Relaxed structures: I4/mmm NbGa3(112) on P63/mmc Ru(10-10)

3 cells of NbGa3(112) on 7 of Ru(10-10), with [11-1] along [1-21-3]; the film is strained by −0.4% and −1.0% in the plane and +0.5% along its normal. The learned potential PET-MAD placed the film on the substrate, for up to three pairs of terminations. DFT then relaxed up to 6 Å on each side of the interface, with the rest of the substrate held and the rest of the film rigid, and the same atoms of each slab alone.

The interface (54 Ga, 18 Nb and 70 Ru atoms), relaxed in r2SCAN+rVV10:
142
Lattice="2.6992 4.2669 0 -13.4958 8.5338 0 0 0 38.4" pbc="T T F"
Ru -2.698 3.196 7.295
Ru 0.001 3.196 7.295
Ru -10.796 7.463 7.295
Ru -8.096 7.463 7.295
Ru -5.397 7.463 7.295
Ru -2.698 7.463 7.295
Ru -10.796 11.73 7.295
Ru -1.348 1.063 7.957
Ru -6.746 5.33 7.957
Ru -4.047 5.33 7.957
Ru -1.348 5.33 7.957
Ru -12.144 9.597 7.957
Ru -9.445 9.597 7.957
Ru -6.746 9.597 7.957
Ru -4.05 3.199 9.481
Ru -1.35 3.199 9.481
Ru 1.349 3.199 9.481
Ru -9.448 7.466 9.481
Ru -6.749 7.466 9.481
Ru -4.05 7.466 9.481
Ru -9.448 11.732 9.481
Ru 0 1.065 10.25
Ru -8.098 5.332 10.25
Ru -5.399 5.332 10.25
Ru -2.699 5.332 10.25
Ru 0 5.332 10.25
Ru -10.797 9.598 10.25
Ru -8.098 9.598 10.25
Ru -2.7 3.2 11.835
Ru -0.001 3.2 11.835
Ru -10.797 7.466 11.835
Ru -8.098 7.466 11.835
Ru -5.399 7.466 11.835
Ru -2.7 7.466 11.835
Ru -10.797 11.733 11.835
Ru -1.352 1.061 12.598
Ru -6.751 5.332 12.593
Ru -4.048 5.334 12.593
Ru -1.349 5.332 12.599
Ru -12.143 9.603 12.608
Ru -9.45 9.598 12.602
Ru -6.752 9.603 12.597
Ru -4.058 3.193 14.157
Ru -1.342 3.204 14.161
Ru 1.343 3.187 14.196
Ru -9.453 7.47 14.211
Ru -6.754 7.463 14.163
Ru -4.045 7.47 14.173
Ru -9.445 11.734 14.17
Ru -0.017 1.071 14.924
Ru -8.099 5.328 14.92
Ru -5.381 5.322 14.91
Ru -2.7 5.33 14.929
Ru -0.013 5.34 14.927
Ru -10.799 9.607 14.96
Ru -8.103 9.602 14.958
Ru -2.706 3.206 16.429
Ru -5.427 7.435 16.403
Ru -2.664 7.455 16.445
Ru -0.044 3.221 16.452
Ru -10.861 7.465 16.502
Ru -8.04 7.454 16.497
Ru -10.749 11.768 16.461
Ru -1.41 1.039 17.215
Ru -6.751 5.214 17.178
Ru -6.723 9.654 17.182
Ru -12.161 9.753 17.218
Ru -1.351 5.337 17.259
Ru -4.01 5.365 17.25
Ru -9.446 9.481 17.262
Ga -9.553 7.356 18.837
Ga -4.906 7.375 18.915
Ga -11.414 11.793 18.956
Nb -2.714 3.18 19.079
Ga -5.21 4.392 19.127
Ga -0.304 1.909 19.237
Ga -0.164 4.609 19.302
Ga -2.618 6.013 19.318
Nb -7.37 6.004 19.43
Ga -7.146 8.747 19.416
Nb -11.671 8.809 19.435
Ga -9.259 10.351 19.515
Ga -3.247 4.833 21.532
Nb 1.506 4.864 21.547
Ga -5.477 6.245 21.501
Ga -0.747 6.279 21.494
Ga -0.972 3.43 21.556
Nb -3.004 7.685 21.559
Ga -5.344 8.994 21.576
Ga -9.978 9.093 21.647
Ga -12.2 10.568 21.573
Nb -7.506 10.575 21.614
Ga -7.777 7.65 21.652
Ga -9.778 11.954 21.66
Nb -1.499 5.124 23.84
Ga -3.758 6.515 23.848
Ga 0.527 0.87 23.882
Ga -1.729 2.287 23.871
Ga -3.974 3.692 23.869
Ga 0.761 3.726 23.868
Ga -6.224 5.111 23.854
Ga -8.465 6.515 23.909
Nb -5.999 7.942 23.9
Ga -10.722 7.962 23.92
Ga -8.25 9.377 23.873
Nb -10.504 10.81 23.916
Nb 0.017 2.536 26.169
Ga -2.23 3.962 26.171
Ga 2.489 3.958 26.169
Nb -4.482 5.381 26.169
Ga 0.244 5.379 26.168
Ga -6.729 6.806 26.171
Ga -2.01 6.803 26.169
Nb -8.98 8.225 26.169
Ga -4.255 8.223 26.168
Ga -6.508 9.648 26.169
Ga -11.227 9.651 26.171
Ga -8.753 11.068 26.168
Ga -0.672 1.439 28.453
Nb -2.972 2.782 28.462
Ga -0.507 4.234 28.484
Ga -5.17 4.283 28.453
Nb -7.471 5.627 28.462
Ga -2.719 5.633 28.484
Ga -9.669 7.128 28.453
Ga -5.005 7.079 28.484
Nb -11.969 8.472 28.462
Ga -7.217 8.477 28.484
Ga -9.504 9.923 28.484
Ga -11.716 11.322 28.484
Nb 1.256 4.482 30.603
Nb -3.243 7.327 30.603
Nb -7.742 10.172 30.603
Ga 0.975 1.643 30.777
Ga -1.192 3.014 30.776
Ga -3.523 4.487 30.777
Ga -5.69 5.859 30.776
Ga -8.022 7.332 30.777
Ga -10.189 8.703 30.776
Ga -1.009 5.884 31.126
Ga -5.507 8.729 31.126
Ga -10.006 11.573 31.126

The strained slab of I4/mmm NbGa3(112) alone (54 Ga and 18 Nb atoms), relaxed in r2SCAN+rVV10:
72
Lattice="2.6992 4.2669 0 -13.4958 8.5338 0 0 0 25.6" pbc="T T F"
Ga -0.529 1.683 6.729
Ga -5.028 4.527 6.729
Ga -9.527 7.372 6.729
Ga -0.32 4.591 7.041
Ga -2.49 5.964 7.041
Ga -4.818 7.436 7.041
Ga -6.988 8.808 7.041
Ga -9.317 10.281 7.041
Ga -11.487 11.653 7.041
Nb -2.774 3.113 7.183
Nb -7.272 5.958 7.183
Nb -11.771 8.802 7.183
Ga 1.207 1.967 9.331
Ga -1.018 3.375 9.332
Ga -3.292 4.812 9.331
Nb 1.457 4.825 9.345
Ga -5.517 6.219 9.332
Ga -0.846 6.163 9.349
Ga -7.79 7.657 9.331
Nb -3.042 7.67 9.345
Ga -5.344 9.008 9.349
Ga -10.015 9.064 9.332
Nb -7.54 10.514 9.345
Ga -9.843 11.852 9.349
Ga 0.5 0.816 11.64
Ga -1.757 2.243 11.639
Ga -3.998 3.66 11.64
Ga 0.716 3.655 11.618
Ga -6.256 5.088 11.639
Ga -8.497 6.505 11.64
Ga -3.783 6.5 11.618
Ga -10.754 7.933 11.639
Ga -8.281 9.345 11.618
Nb -1.529 5.085 11.676
Nb -6.028 7.929 11.676
Nb -10.526 10.774 11.676
Nb -0.011 2.509 13.937
Ga -2.258 3.934 13.939
Ga 2.462 3.931 13.937
Nb -4.509 5.353 13.937
Ga 0.217 5.351 13.936
Ga -6.756 6.779 13.939
Ga -2.037 6.775 13.937
Nb -9.008 8.198 13.937
Ga -4.282 8.196 13.936
Ga -11.255 9.623 13.939
Ga -6.536 9.62 13.937
Ga -8.781 11.04 13.936
Ga -0.699 1.411 16.221
Nb -3 2.755 16.229
Ga -5.198 4.256 16.221
Nb -7.498 5.599 16.229
Ga -9.697 7.1 16.221
Nb -11.997 8.444 16.229
Ga -0.534 4.207 16.251
Ga -2.746 5.605 16.252
Ga -5.033 7.051 16.251
Ga -7.245 8.45 16.252
Ga -9.531 9.896 16.251
Ga -11.743 11.295 16.252
Nb 1.228 4.455 18.371
Nb -3.271 7.3 18.371
Nb -7.769 10.144 18.371
Ga 0.948 1.615 18.544
Ga -1.219 2.986 18.544
Ga -3.551 4.46 18.544
Ga -5.718 5.831 18.544
Ga -8.049 7.305 18.544
Ga -10.216 8.676 18.544
Ga -1.036 5.857 18.894
Ga -5.535 8.701 18.894
Ga -10.034 11.546 18.894
